Relaxed structures from a DFT study of interstitial W in GaAlAs2 (P-4m2)

They can include metastable forms and reference structures, such as a clean host or a free molecule. Learned potentials proposed many of the starting structures, and made any amorphous part.

A periodic cell (24 Al, 48 As, 24 Ga and 1 W atoms, charge +1, atomic moments summing to 0.8 μB), relaxed in r2SCAN:
97
Lattice="8.0284 0 -11.3381 4.0142 12.0426 -5.6691 8.0284 4.0142 11.3381" pbc="T T T"
As 14.05 12.053 -12.867
As 10.03 8.035 -12.761
As 10.012 12.042 -12.759
Ga 12.03 12.042 -11.387
Ga 8.071 4.026 -11.341
Ga 12.01 8.023 -11.309
As 8.075 2.02 -9.887
As 8.036 6.023 -9.915
As 12.035 6.016 -9.899
As 8.021 10.034 -9.919
As 12.043 10.054 -9.929
As 16.047 14.041 -9.926
Al 6.028 1.988 -8.502
Al 10.031 6.051 -8.493
Al 10.029 10.033 -8.519
Al 14.046 10.043 -8.51
Al 10.05 2.191 -8.429
As 6.016 12.051 -7.158
As 6.025 4.007 -7.102
As 6.021 8.012 -7.11
As 14.045 8.038 -7.097
As 10.031 8.054 -7.077
As 10.093 12.05 -7.106
As 14.054 12.046 -7.094
As 10.03 4.108 -6.995
Ga 4.031 8.007 -5.692
Ga 8.002 8.023 -5.682
Ga 12.047 8.031 -5.667
Ga 16.054 12.038 -5.669
Ga 8.123 12.053 -5.745
Ga 7.991 4.027 -5.635
Ga 12.073 4.031 -5.632
Ga 12.079 12.049 -5.639
As 4.013 2.02 -4.261
As 8.032 1.992 -4.263
As 4.017 6.019 -4.256
W 6.019 12.054 -4.309
As 8.016 6.039 -4.229
As 12.055 6.037 -4.225
As 4.024 9.992 -4.216
As 8.007 10.008 -4.207
As 12.047 10.032 -4.241
As 16.045 10.038 -4.249
As 16.052 14.041 -4.245
As 12.037 14.063 -4.24
Al 6.018 2.022 -2.855
Al 18.06 10.059 -2.856
Al 10.031 2.008 -2.837
Al 6.009 6.014 -2.826
Al 10.035 6.028 -2.831
Al 14.069 6.054 -2.832
Al 6.01 9.879 -2.794
Al 14.052 10.033 -2.82
Al 10.044 10.051 -2.825
Al 10.037 14.045 -2.82
Al 14.047 14.053 -2.829
Al 18.05 14.061 -2.824
As 13.984 4.013 -1.45
As 2.014 4.039 -1.447
As 6.014 4.006 -1.418
As 10.025 4.017 -1.427
As 10.033 8.035 -1.424
As 14.07 8.032 -1.394
As 10.053 12.047 -1.422
As 14.049 12.046 -1.422
As 6.019 7.967 -1.338
Ga 15.956 3.977 -0.09
Ga 3.992 4.034 -0.017
Ga 8.023 4.021 0
Ga 12.005 4.013 0.025
Ga 8.056 8.023 0.034
Ga 12.041 8.032 -0.004
Ga 12.056 12.039 0.007
Ga 16.05 12.042 -0.005
Ga 8.037 12.051 -0.044
As 8.04 6.013 1.439
As 12.051 6.028 1.421
As 12.035 10.033 1.42
As 8.018 10.057 1.406
As 12.041 14.05 1.414
As 3.982 2.049 1.461
Al 6.024 6.028 2.838
Al 10.048 6.021 2.845
Al 10.026 10.045 2.826
Al 14.048 10.019 2.817
Al 10.034 14.023 2.817
Al 14.041 14.025 2.827
As 6.019 4.02 4.247
As 10.023 8.037 4.236
As 10.031 4.014 4.252
As 10.036 12.042 4.253
Ga 12.034 8.034 5.645
Ga 8.025 4.02 5.666
Ga 12.023 4.015 5.678
Ga 8.021 8.038 5.662
As 8.032 6.03 7.082
Al 10.039 6.056 8.487

A periodic cell (24 Al, 48 As, 24 Ga and 1 W atoms, charge +3, atomic moments summing to 2.4 μB), relaxed in r2SCAN:
97
Lattice="8.0284 0 -11.3381 4.0142 12.0426 -5.6691 8.0284 4.0142 11.3381" pbc="T T T"
Al 10.019 10.059 -14.148
As 10.033 8.038 -12.766
As 14.059 12.042 -12.817
As 10.002 12.043 -12.744
Ga 8.057 4.046 -11.378
Ga 11.997 12.041 -11.353
Ga 12.004 8.012 -11.315
As 8.066 1.991 -9.916
As 8.036 6.015 -9.919
As 12.045 6.003 -9.899
As 8.028 10.036 -9.916
As 12.068 10.037 -9.932
As 16.037 14.035 -9.932
Al 6.006 1.985 -8.481
Al 10.031 6.057 -8.508
Al 10.046 10.011 -8.54
Al 14.059 10.032 -8.493
Al 14.051 14.047 -8.492
Al 10.037 2.177 -8.378
As 10.167 12.043 -7.155
As 6.021 4.008 -7.1
As 6.026 8.005 -7.116
As 14.058 8.026 -7.088
As 10.039 8.052 -7.077
As 6.024 12.042 -7.076
As 14.071 12.041 -7.091
As 10.039 4.12 -7.002
Ga 8.221 12.042 -5.797
Ga 8.006 8.003 -5.701
Ga 12.058 8.026 -5.674
Ga 16.063 12.034 -5.663
Ga 7.988 4.031 -5.645
Ga 12.089 4.02 -5.635
Ga 12.114 12.04 -5.625
As 8.05 2.004 -4.266
W 6.022 12.044 -4.292
As 4.011 2.013 -4.25
As 4.017 6.022 -4.249
As 8.026 6.038 -4.228
As 12.043 6.032 -4.244
As 4.052 10.048 -4.249
As 12.038 10.021 -4.244
As 16.038 10.034 -4.25
As 7.996 10.054 -4.236
As 16.066 14.04 -4.249
As 12.039 14.057 -4.245
Al 6.028 2.033 -2.871
Al 14.056 6.064 -2.862
Al 18.05 10.066 -2.865
Al 6.013 5.987 -2.837
Al 10.043 6.021 -2.829
Al 14.048 10.032 -2.823
Al 10.06 10.055 -2.802
Al 10.059 14.031 -2.803
Al 14.055 14.051 -2.831
Al 6.019 9.865 -2.709
As 2.01 4.04 -1.455
As 13.926 4.011 -1.503
As 6.021 3.992 -1.407
As 10.025 4.015 -1.423
As 10.031 8.029 -1.429
As 14.055 8.024 -1.406
As 10.076 12.045 -1.402
As 14.051 12.045 -1.432
As 6.03 7.924 -1.329
Ga 15.866 4.01 -0.134
Ga 3.987 4.041 -0.035
Ga 8.032 4.018 0.007
Ga 11.991 4.013 0.036
Ga 8.078 8.017 0.046
Ga 12.039 8.041 -0.004
Ga 8.085 12.032 -0.007
Ga 12.085 12.042 0.023
Ga 16.041 12.042 -0.011
As 3.983 1.99 1.43
As 8.049 6.008 1.44
As 12.057 6.034 1.413
As 8.025 10.042 1.422
As 12.035 10.034 1.422
As 12.046 14.063 1.421
Al 6.037 6.027 2.838
Al 10.057 6.02 2.844
Al 10.04 10.045 2.839
Al 14.045 10.01 2.808
Al 10.03 14.004 2.797
Al 14.05 14.008 2.822
As 6.019 4.014 4.238
As 10.032 4.012 4.241
As 10.025 8.033 4.234
As 10.04 12.05 4.259
Ga 12.023 8.034 5.647
Ga 12.068 12.006 5.63
Ga 8.033 4.013 5.653
Ga 12.004 4.015 5.682
Ga 8.034 8.033 5.669
As 8.029 6.013 7.08
Al 10.03 6.062 8.485

A periodic cell (12 Al, 24 As and 12 Ga atoms), relaxed in HSE06:
48
Lattice="-4.0142 -8.0284 -5.6691 4.0142 -8.0284 5.6691 -8.0284 4.0142 5.6691" pbc="T T T"
Al -2.007 -10.035 -2.833
Al -6.021 -6.021 -2.833
Al -2.005 -6.02 -2.833
As -2.007 -12.042 -1.425
As -6.021 -8.028 -1.425
As -2.009 -8.028 -1.425
As -6.024 -4.014 -1.425
As -2.007 -4.014 -1.425
Ga 0 -12.045 0.003
Ga -4.014 -8.03 0.003
Ga -0.001 -8.027 -0.001
Ga -8.028 -4.016 0.003
Ga -4.015 -4.013 -0.001
Ga 0 -4.016 0.003
As 0.001 -14.052 1.424
As -4.014 -10.038 1.424
As 0.001 -10.035 1.421
As -8.028 -6.023 1.424
As -4.014 -6.021 1.421
As 0 -6.024 1.424
As -8.028 -2.007 1.421
As -4.014 -2.009 1.424
As 0 -2.006 1.421
Al -6.021 -10.035 2.836
Al -2.005 -10.035 2.836
Al 2.007 -10.035 2.836
Al -6.02 -6.02 2.836
Al -2.007 -6.021 2.836
Al 2.009 -6.02 2.836
Al -6.021 -2.007 2.836
Al -2.005 -2.006 2.836
As -6.021 -12.042 4.245
As -6.024 -8.028 4.244
As -2.007 -8.028 4.244
As 2.005 -8.028 4.244
As -6.021 -4.014 4.244
As -2.01 -4.014 4.244
As -6.024 0 4.244
Ga -4.015 -8.027 5.668
Ga 0 -8.03 5.672
Ga 4.013 -8.027 5.668
Ga -4.014 -4.016 5.672
Ga -0.001 -4.013 5.668
Ga -4.015 0.001 5.668
As -4.014 -6.024 7.093
As 0 -6.021 7.09
As -4.014 -2.006 7.09
Al -2.005 -6.02 8.505

A periodic cell (12 Al, 24 As, 12 Ga and 1 W atoms, charge +3, net moment 3 μB), relaxed in HSE06:
49
Lattice="-4.0142 -8.0284 -5.6691 4.0142 -8.0284 5.6691 -8.0284 4.0142 5.6691" pbc="T T T"
Al -6.009 -6.092 -2.845
Al -1.997 -10.213 -2.673
Al -1.965 -5.834 -2.684
As -2.006 -8.013 -1.486
As -5.88 -4.022 -1.532
As -6.056 -8.025 -1.393
As -2.005 -12.173 -1.32
As -1.981 -3.876 -1.328
Ga -7.83 -4.042 -0.164
Ga -4.057 -8.038 -0.01
Ga -4.002 -4.015 0.064
As 0.083 -14.082 1.439
As -4.015 -10.032 1.412
As -0.01 -10.029 1.39
As -8.086 -6.005 1.421
As -4.02 -6.045 1.41
As -0.034 -6.03 1.403
W -10.025 -4.013 1.394
As -8.062 -2.049 1.396
As -4.019 -2.002 1.437
As 0.044 -1.954 1.454
Al -6.011 -10.005 2.832
Al -2.009 -9.99 2.799
Al -6.018 -5.989 2.831
Al -2.025 -6.029 2.841
Al -6.018 -2.057 2.853
Al -2.026 -1.982 2.878
As -6.026 -8.009 4.21
As -2.031 -8.032 4.25
As 1.859 -8.021 4.177
As -1.991 -4.016 4.225
As -6.035 -0.031 4.226
As -6.04 -12.048 4.267
As -5.982 -4.028 4.255
Ga 3.816 -8.031 5.525
Ga -4.047 -8.005 5.636
Ga -7.976 -4.01 5.637
Ga -7.963 -8.022 5.664
Ga -0.074 -8.023 5.711
Ga -3.971 -4.021 5.668
Ga -0.045 -4.017 5.701
Ga -7.963 0.002 5.695
Ga -4.066 -0.037 5.659
As -3.986 -6.026 7.092
As 0.008 -6.016 7.108
As -4.001 -2.02 7.097
Al -6.016 -6.009 8.443
Al -6.033 -2.004 8.444
Al -1.994 -6.064 8.517

A periodic cell (12 Al, 24 As, 12 Ga and 1 W atoms, charge +2, net moment 2 μB), relaxed in HSE06:
49
Lattice="-4.0142 -8.0284 -5.6691 4.0142 -8.0284 5.6691 -8.0284 4.0142 5.6691" pbc="T T T"
Al -5.994 -6.112 -2.862
Al -2.055 -10.177 -2.703
Al -1.935 -5.899 -2.704
As -2.004 -8.022 -1.469
As -5.898 -4.048 -1.529
As -1.985 -12.156 -1.352
As -6.058 -8.046 -1.401
As -1.992 -3.927 -1.354
Ga -7.875 -4.024 -0.182
Ga -4.043 -8.065 -0.026
Ga -4.005 -4.042 0.048
As 0.094 -14.111 1.43
As -4.007 -10.059 1.397
As 0.002 -10.054 1.38
As -4.027 -6.069 1.405
As -8.105 -5.999 1.409
As -0.02 -6.046 1.401
W -10.052 -4.024 1.376
As -8.056 -2.048 1.377
As -4.028 -2.029 1.432
As 0.003 -2.029 1.468
Al -6.003 -10.021 2.811
Al -1.999 -10.025 2.788
Al -6.04 -5.999 2.812
Al -2.02 -6.049 2.826
Al -6.041 -2.057 2.836
Al -2.038 -2.014 2.878
As -6.023 -12.054 4.212
As -2.011 -8.055 4.231
As -6.027 -8.022 4.19
As 1.906 -8.046 4.178
As -5.993 -4.035 4.24
As -2.003 -4.045 4.23
As -6.038 -0.035 4.216
Ga 3.874 -8.125 5.531
Ga -4.036 -8.039 5.611
Ga -7.986 -4.026 5.637
Ga -7.96 -8.06 5.66
Ga -0.046 -8.053 5.691
Ga -3.988 -4.043 5.665
Ga -0.023 -4.045 5.677
Ga -7.982 -0.014 5.678
Ga -4.071 -0.025 5.657
As -3.991 -6.059 7.072
As 0.015 -6.043 7.091
As -4.001 -2.027 7.079
Al -6.012 -6.038 8.443
Al -1.998 -6.07 8.496
Al -6.021 -2.017 8.45

A periodic cell (12 Al, 24 As, 12 Ga and 1 W atoms, charge +1, net moment 1 μB), relaxed in HSE06:
49
Lattice="-4.0142 -8.0284 -5.6691 4.0142 -8.0284 5.6691 -8.0284 4.0142 5.6691" pbc="T T T"
Al -6.003 -6.101 -2.866
Al -2.034 -10.193 -2.758
As -1.992 -8.03 -1.516
As -5.943 -4.051 -1.497
As -6.055 -8.05 -1.412
As -1.996 -3.959 -1.359
As -1.985 -12.143 -1.348
Ga -4.017 -8.071 -0.059
Ga -7.904 -4.004 -0.108
Ga -4.009 -4.04 0.038
W -10.038 -4.029 1.342
As 0.075 -14.079 1.436
As -4.008 -10.05 1.396
As -0.001 -10.039 1.389
As -4.018 -6.077 1.391
As -0.006 -6.057 1.401
As -8.093 -6.043 1.42
As -8.038 -1.986 1.394
As -4.021 -2.03 1.434
As 0.011 -2.053 1.467
Al -5.999 -10.04 2.826
Al -2.005 -10.032 2.803
Al -6.036 -6.011 2.795
Al -2.012 -6.047 2.815
Al -6.035 -2.048 2.83
Al -2.019 -2.017 2.861
Al -9.967 -1.882 2.892
As -6.048 -12.064 4.215
As 1.924 -8.052 4.202
As -6.028 -8.025 4.191
As -2.013 -8.045 4.229
As -5.993 -4.038 4.226
As -2.005 -4.044 4.228
As -6.033 -0.036 4.221
Ga 3.877 -8.106 5.59
Ga -4.04 -8.024 5.616
Ga -7.999 -4.026 5.618
Ga -7.961 -8.051 5.677
Ga -0.044 -8.054 5.69
Ga -3.994 -4.039 5.667
Ga -0.02 -4.044 5.679
Ga -7.986 -0.02 5.683
Ga -4.064 -0.03 5.664
As -4.004 -6.05 7.074
As -0.004 -6.045 7.094
As -3.997 -2.032 7.084
Al -2.013 -6.063 8.506
Al -6.017 -6.046 8.465
Al -6.014 -2.021 8.471

A periodic cell (12 Al, 24 As, 12 Ga and 1 W atoms), relaxed in HSE06:
49
Lattice="-4.0142 -8.0284 -5.6691 4.0142 -8.0284 5.6691 -8.0284 4.0142 5.6691" pbc="T T T"
Al -2.006 -10.123 -2.759
Al -5.997 -6.062 -2.842
Al -1.983 -5.92 -2.77
As -1.99 -8.009 -1.469
As -5.965 -4.026 -1.455
As -2.003 -12.091 -1.358
As -6.04 -8.035 -1.417
As -1.987 -3.962 -1.355
Ga -7.948 -4.015 -0.095
Ga -4.01 -8.036 -0.041
Ga -3.999 -4.017 0.048
As -4.016 -10.02 1.415
As 0.004 -10.027 1.413
As -8.08 -6.058 1.441
As -4.023 -6.047 1.422
As 0 -6.032 1.412
W -10.033 -4.01 1.352
As -8.056 -1.976 1.421
As 0.05 -14.018 1.463
As -4.019 -2.01 1.452
As 0.026 -2.021 1.465
Al -6.02 -10.027 2.832
Al -2.008 -10.018 2.823
Al -6.05 -6.005 2.817
Al -2.006 -6.025 2.83
Al -6.051 -2.029 2.836
Al -1.992 -2 2.854
As -6.051 -12.05 4.179
As -6.031 -8.017 4.212
As -2.014 -8.026 4.246
As 1.953 -8.029 4.219
As -6.001 -4.021 4.24
As -2.004 -4.02 4.244
As -6.029 -0.016 4.226
Ga -4.046 -8.03 5.642
Ga 3.927 -8.031 5.602
Ga -8.007 -4.015 5.645
Ga -7.988 -8.036 5.68
Ga -0.025 -8.041 5.69
Ga -4 -4.022 5.68
Ga -0.014 -4.022 5.698
Ga -7.983 0.015 5.698
Ga -4.049 0.002 5.657
As -4.005 -6.039 7.079
As 0.006 -6.038 7.101
As -4.008 -2.002 7.077
Al -6.009 -6.035 8.489
Al -2.002 -6.044 8.503
Al -6.014 -1.993 8.488

A periodic cell (12 Al, 24 As, 12 Ga and 1 W atoms, charge +4, net moment 2 μB), relaxed in HSE06:
49
Lattice="-4.0142 -8.0284 -5.6691 4.0142 -8.0284 5.6691 -8.0284 4.0142 5.6691" pbc="T T T"
Al -2.013 -10.021 -2.816
Al -6.123 -6.014 -2.736
Al -1.973 -6.04 -2.655
As -2.045 -12.043 -1.449
As -2.009 -8.069 -1.376
As -5.989 -8.046 -1.435
As -5.975 -3.977 -1.418
As -2.015 -3.997 -1.387
Ga -0.089 -11.858 -0.055
Ga -4.022 -8.026 0.012
Ga -0.012 -8.014 0.033
Ga -7.944 -4.156 -0.03
Ga -3.997 -4.03 0.042
Ga -0.012 -4.049 0.024
Ga -0.129 -0.151 0.003
As 0.001 -14.054 1.42
As -4.003 -10.032 1.413
As -8.056 -6.076 1.427
As -3.966 -6.041 1.42
As 0.007 -6.03 1.44
As -8.046 -2.005 1.439
As -3.998 -2.01 1.408
As -0.007 -10.008 1.472
As 0.004 -2.057 1.455
Al -6.024 -10.036 2.71
Al -5.995 -5.895 2.698
Al -2.037 -10.018 2.838
Al -1.986 -6.003 2.848
Al -2.014 -2.018 2.841
Al 1.997 -10.059 2.858
Al -5.877 -2.019 2.919
As -6.038 -12.08 4.228
As -6.031 -7.971 4.237
As -1.972 -8.027 4.235
As 1.97 -8.026 4.213
As -2.005 -4.008 4.238
As -6.045 -4.045 4.275
As -6.046 0.013 4.263
Ga -3.926 -7.883 5.641
Ga -3.988 -3.994 5.641
Ga -3.987 -0.022 5.629
W -6.036 -10.041 5.662
Ga 0.004 -8.036 5.687
Ga -0.023 -3.985 5.654
As -4.04 -5.969 7.114
As 0.043 -5.993 7.05
As -4.039 -2.003 7.073
Al -1.979 -6.153 8.376
Al -6.019 -2.001 8.493

A periodic cell (12 Al, 24 As, 12 Ga and 1 W atoms, charge -2, net moment 2 μB), relaxed in HSE06:
49
Lattice="-4.0142 -8.0284 -5.6691 4.0142 -8.0284 5.6691 -8.0284 4.0142 5.6691" pbc="T T T"
Al -2.031 -10.056 -2.849
Al -6.149 -5.922 -2.737
As -2.003 -8.035 -1.458
As -2.021 -4.115 -1.488
As -2.069 -12.053 -1.432
As -6.007 -7.998 -1.43
As -6.112 -3.974 -1.254
Ga -0.088 -11.979 0.026
Ga -8.014 -8.025 -0.011
Ga -3.977 -8.002 -0.004
Ga -0.025 -8.014 0.015
Ga -11.819 -4.063 0.039
Ga -0.04 -4.052 -0.035
Ga -3.988 -3.99 -0.038
Ga -4.047 -12.036 0.062
Ga -8.157 -4.012 0.258
As -4.025 -9.978 1.419
As -3.999 -5.995 1.42
As 0.021 -6.01 1.433
As -0.022 -2.077 1.412
As -3.987 -1.998 1.407
As -0.199 -13.898 1.474
As -0.037 -10.001 1.456
As -8.002 -6.102 1.486
As -7.982 -1.632 1.526
Al -10.107 -2.119 2.672
Al -1.992 -5.997 2.83
Al -5.992 -2.033 2.818
Al -2 -1.994 2.836
Al -2.054 -10.074 2.884
Al 1.979 -10.074 2.86
Al -6.028 -10.04 2.85
Al 2.028 -6.071 2.877
Al -5.993 -6.018 2.854
As -5.511 -12.145 3.776
As -1.938 -8.014 4.207
As 2.134 -8.085 4.28
As -6.057 -7.993 4.256
As -6.034 -4.014 4.258
As -2.022 -3.995 4.262
As -6.023 -0.06 4.261
W -6.002 -10.368 5.645
Ga 0.095 -8.026 5.643
Ga -3.955 -7.897 5.584
Ga -4.021 -3.96 5.699
As -4.099 -5.978 7.05
As -0.063 -6.063 7.085
As -4.022 -1.97 7.1
Al -2.123 -6.142 8.455

A periodic cell (12 Al, 24 As, 12 Ga and 1 W atoms, charge -1, net moment 1 μB), relaxed in HSE06:
49
Lattice="-4.0142 -8.0284 -5.6691 4.0142 -8.0284 5.6691 -8.0284 4.0142 5.6691" pbc="T T T"
Al -5.983 -6.079 -2.837
Al -1.99 -5.96 -2.756
Al -2.012 -10.082 -2.738
As -5.957 -4.025 -1.466
As -2.013 -12.084 -1.363
As -6 -8.032 -1.384
As -1.987 -8.008 -1.435
As -1.99 -3.972 -1.361
Ga -7.944 -4.023 -0.111
Ga -3.959 -8.027 0.034
Ga -0.005 -8.021 0.034
Ga -4.004 -4.002 0.053
W -10.029 -4.013 1.316
As -4.023 -10.053 1.419
As 0.011 -10.055 1.415
As -8.095 -6.067 1.437
As -4.04 -6.002 1.444
As -0.004 -5.992 1.419
As -8.068 -1.974 1.413
As 0.056 -14.023 1.456
As -4.015 -2.011 1.464
As 0.028 -2.012 1.463
Al -6.031 -10.053 2.808
Al -2.008 -10.018 2.815
Al -6.073 -5.985 2.824
Al -2.011 -6.018 2.832
Al -6.064 -2.04 2.833
Al -1.978 -1.982 2.867
As -6.032 -12.053 4.159
As -6.035 -8.028 4.189
As -1.998 -8.026 4.241
As 1.963 -8.033 4.197
As -2.013 -4.017 4.243
As -6.027 -0.008 4.206
As -6.037 -4.017 4.266
Ga -4.043 -8.041 5.626
Ga 3.935 -8.031 5.582
Ga -4.039 0.004 5.646
Ga -7.989 -8.049 5.669
Ga 0.001 -8.048 5.695
Ga -4.014 -4.022 5.675
Ga -0.028 -4.037 5.702
Ga -7.981 0.036 5.688
As -4.008 -6.046 7.059
As 0.017 -6.046 7.098
As -4.024 -2.004 7.064
Al -6.003 -6.046 8.488
Al -2.002 -6.03 8.478
Al -6.018 -1.986 8.491

A periodic cell (12 Al, 24 As and 12 Ga atoms), relaxed in DD-RSH-CAM:
48
Lattice="-4.0142 -8.0284 -5.6691 4.0142 -8.0284 5.6691 -8.0284 4.0142 5.6691" pbc="T T T"
Al -2.005 -10.035 -2.833
Al -6.019 -6.021 -2.833
Al -2.007 -6.021 -2.833
As -2.009 -12.043 -1.433
As -6.023 -8.028 -1.433
As -2.007 -8.028 -1.432
As -6.021 -4.014 -1.432
As -2.009 -4.014 -1.433
Ga -0.001 -12.041 0.001
Ga -4.015 -8.027 0.001
Ga 0 -8.029 0.002
Ga -8.029 -4.013 0.001
Ga -4.015 -4.015 0.003
Ga -0.001 -4.013 0.001
Ga 0 -0.001 0.003
As 0.001 -14.049 1.428
As -4.014 -10.035 1.428
As 0 -10.037 1.431
As -8.028 -6.02 1.428
As -4.014 -6.023 1.431
As 0.001 -6.021 1.428
As -8.028 -2.009 1.431
As -4.014 -2.006 1.428
As 0.001 -2.009 1.431
Al -6.019 -10.035 2.836
Al -2.007 -10.035 2.836
Al 2.009 -10.035 2.836
Al -6.021 -6.021 2.836
Al -2.005 -6.021 2.836
Al 2.007 -6.021 2.836
Al -6.019 -2.006 2.836
Al -2.007 -2.007 2.836
As -6.023 -12.043 4.236
As -6.021 -8.028 4.237
As -2.009 -8.028 4.236
As 2.007 -8.028 4.237
As -6.023 -4.014 4.236
As -2.007 -4.014 4.237
As -6.021 0 4.237
Ga -4.015 -8.029 5.672
Ga -0.001 -8.027 5.67
Ga -4.015 -4.013 5.67
Ga 0 -4.015 5.672
Ga -4.014 -0.001 5.672
As -4.014 -6.021 7.097
As 0.001 -6.023 7.1
As -4.014 -2.009 7.1
Al -2.007 -6.021 8.505

A periodic cell (12 Al, 24 As, 12 Ga and 1 W atoms, charge +3, net moment 3 μB), relaxed in DD-RSH-CAM:
49
Lattice="-4.0142 -8.0284 -5.6691 4.0142 -8.0284 5.6691 -8.0284 4.0142 5.6691" pbc="T T T"
Al -6.008 -6.094 -2.849
Al -1.999 -10.217 -2.668
Al -1.963 -5.83 -2.68
As -2.007 -8.013 -1.49
As -5.87 -4.023 -1.548
As -6.053 -8.025 -1.397
As -2.005 -12.179 -1.321
As -1.978 -3.87 -1.33
Ga -7.819 -4.043 -0.172
Ga -4.055 -8.041 -0.008
Ga -4.001 -4.014 0.063
As 0.088 -14.09 1.447
As -4.016 -10.035 1.422
As -0.011 -10.029 1.389
As -8.089 -6.001 1.428
As -4.021 -6.045 1.412
As -0.038 -6.029 1.41
W -10.023 -4.014 1.401
As -8.064 -2.053 1.397
As -4.019 -2.003 1.445
As 0.047 -1.948 1.458
Al -6.012 -10.01 2.837
Al -2.006 -9.989 2.797
Al -6.018 -5.989 2.828
Al -2.029 -6.03 2.841
Al -6.022 -2.058 2.851
Al -2.024 -1.98 2.876
As -6.028 -8.009 4.203
As -2.032 -8.033 4.245
As 1.847 -8.02 4.165
As -1.992 -4.014 4.215
As -6.037 -0.032 4.22
As -6.039 -12.048 4.275
As -5.98 -4.029 4.25
Ga 3.806 -8.03 5.52
Ga -4.049 -8.007 5.637
Ga -7.977 -4.008 5.635
Ga -7.963 -8.029 5.667
Ga -0.077 -8.024 5.713
Ga -3.969 -4.023 5.669
Ga -0.047 -4.016 5.7
Ga -7.962 0.006 5.699
Ga -4.067 -0.032 5.659
As -3.983 -6.029 7.101
As 0.007 -6.013 7.113
As -3.999 -2.018 7.1
Al -6.018 -6.008 8.44
Al -6.033 -2.004 8.44
Al -1.992 -6.059 8.522

A periodic cell (12 Al, 24 As, 12 Ga and 1 W atoms, charge +2, net moment 2 μB), relaxed in DD-RSH-CAM:
49
Lattice="-4.0142 -8.0284 -5.6691 4.0142 -8.0284 5.6691 -8.0284 4.0142 5.6691" pbc="T T T"
Al -5.993 -6.114 -2.865
Al -2.055 -10.183 -2.698
Al -1.933 -5.894 -2.702
As -2.004 -8.022 -1.477
As -5.891 -4.049 -1.542
As -1.983 -12.163 -1.352
As -6.055 -8.044 -1.404
As -1.991 -3.921 -1.357
Ga -7.868 -4.025 -0.188
Ga -4.04 -8.069 -0.025
Ga -4.005 -4.04 0.048
As 0.097 -14.12 1.438
As -4.008 -10.061 1.406
As 0.001 -10.054 1.378
As -4.028 -6.069 1.407
As -8.107 -5.995 1.416
As -0.023 -6.045 1.407
W -10.049 -4.026 1.382
As -8.058 -2.052 1.38
As -4.029 -2.03 1.441
As 0.006 -2.021 1.474
Al -6.005 -10.024 2.814
Al -1.996 -10.024 2.787
Al -6.04 -5.999 2.809
Al -2.024 -6.05 2.826
Al -6.045 -2.058 2.836
Al -2.036 -2.011 2.878
As -6.023 -12.053 4.216
As -2.011 -8.055 4.225
As -6.028 -8.022 4.183
As 1.897 -8.044 4.168
As -5.991 -4.036 4.235
As -2.005 -4.044 4.221
As -6.04 -0.035 4.209
Ga 3.868 -8.124 5.526
Ga -4.037 -8.042 5.611
Ga -7.987 -4.023 5.634
Ga -7.957 -8.067 5.664
Ga -0.048 -8.054 5.693
Ga -3.987 -4.045 5.667
Ga -0.026 -4.044 5.676
Ga -7.981 -0.01 5.682
Ga -4.071 -0.019 5.657
As -3.99 -6.064 7.08
As 0.014 -6.041 7.095
As -3.999 -2.024 7.081
Al -6.014 -6.037 8.439
Al -6.02 -2.017 8.447
Al -1.996 -6.066 8.499

A periodic cell (12 Al, 24 As, 12 Ga and 1 W atoms, charge +1, net moment 1 μB), relaxed in DD-RSH-CAM:
49
Lattice="-4.0142 -8.0284 -5.6691 4.0142 -8.0284 5.6691 -8.0284 4.0142 5.6691" pbc="T T T"
Al -6.003 -6.103 -2.87
Al -2.033 -10.197 -2.753
As -1.993 -8.03 -1.522
As -5.938 -4.053 -1.51
As -6.053 -8.048 -1.416
As -1.994 -3.953 -1.361
As -1.983 -12.148 -1.349
Ga -4.015 -8.074 -0.059
Ga -7.899 -4.005 -0.113
Ga -4.01 -4.038 0.037
As 0.078 -14.087 1.443
As -4.009 -10.052 1.405
As -0.002 -10.038 1.388
As -4.017 -6.077 1.393
As -0.007 -6.057 1.407
As -8.094 -6.036 1.426
W -10.037 -4.029 1.354
As -8.041 -1.992 1.396
As -4.022 -2.031 1.442
As 0.014 -2.045 1.472
Al -6 -10.043 2.829
Al -2.002 -10.031 2.802
Al -6.035 -6.01 2.792
Al -2.015 -6.047 2.815
Al -6.039 -2.049 2.828
Al -2.017 -2.014 2.86
Al -9.966 -1.877 2.896
As -6.048 -12.063 4.22
As 1.917 -8.051 4.192
As -6.029 -8.024 4.184
As -2.013 -8.046 4.225
As -5.99 -4.039 4.221
As -2.007 -4.042 4.22
As -6.035 -0.036 4.214
Ga 3.872 -8.105 5.588
Ga -4.041 -8.027 5.616
Ga -8 -4.024 5.615
Ga -7.959 -8.058 5.679
Ga -0.045 -8.056 5.691
Ga -3.993 -4.041 5.669
Ga -0.022 -4.043 5.678
Ga -7.984 -0.017 5.686
Ga -4.065 -0.024 5.663
As -4.003 -6.054 7.082
As -0.006 -6.043 7.098
As -3.995 -2.029 7.086
Al -2.011 -6.059 8.51
Al -6.02 -6.045 8.462
Al -6.013 -2.021 8.468

A periodic cell (12 Al, 24 As, 12 Ga and 1 W atoms), relaxed in DD-RSH-CAM:
49
Lattice="-4.0142 -8.0284 -5.6691 4.0142 -8.0284 5.6691 -8.0284 4.0142 5.6691" pbc="T T T"
Al -2.006 -10.124 -2.755
Al -5.997 -6.064 -2.846
Al -1.981 -5.919 -2.767
As -1.991 -8.009 -1.472
As -5.959 -4.027 -1.468
As -2.002 -12.094 -1.362
As -6.039 -8.034 -1.42
As -1.984 -3.959 -1.36
Ga -7.941 -4.016 -0.099
Ga -4.009 -8.038 -0.039
Ga -3.998 -4.016 0.046
As -4.017 -10.022 1.424
As 0.004 -10.027 1.412
As -8.081 -6.049 1.445
As -4.023 -6.046 1.424
As -0.001 -6.032 1.418
W -10.032 -4.011 1.364
As -8.057 -1.983 1.421
As 0.053 -14.028 1.468
As -4.02 -2.012 1.46
As 0.028 -2.012 1.469
Al -6.021 -10.031 2.836
Al -2.005 -10.017 2.822
Al -6.05 -6.004 2.815
Al -2.008 -6.025 2.83
Al -6.053 -2.031 2.834
Al -1.99 -1.997 2.853
As -6.05 -12.05 4.19
As -6.033 -8.016 4.205
As -2.014 -8.026 4.241
As 1.945 -8.029 4.208
As -5.998 -4.021 4.236
As -2.006 -4.018 4.235
As -6.031 -0.016 4.219
Ga -4.047 -8.033 5.642
Ga 3.918 -8.03 5.601
Ga -8.007 -4.013 5.642
Ga -7.987 -8.042 5.682
Ga -0.027 -8.043 5.692
Ga -3.998 -4.024 5.681
Ga -0.016 -4.02 5.696
Ga -7.982 0.018 5.701
Ga -4.05 0.008 5.657
As -4.003 -6.043 7.087
As 0.004 -6.036 7.104
As -4.006 -1.999 7.079
Al -6.012 -6.035 8.486
Al -2.001 -6.04 8.508
Al -6.013 -1.993 8.485
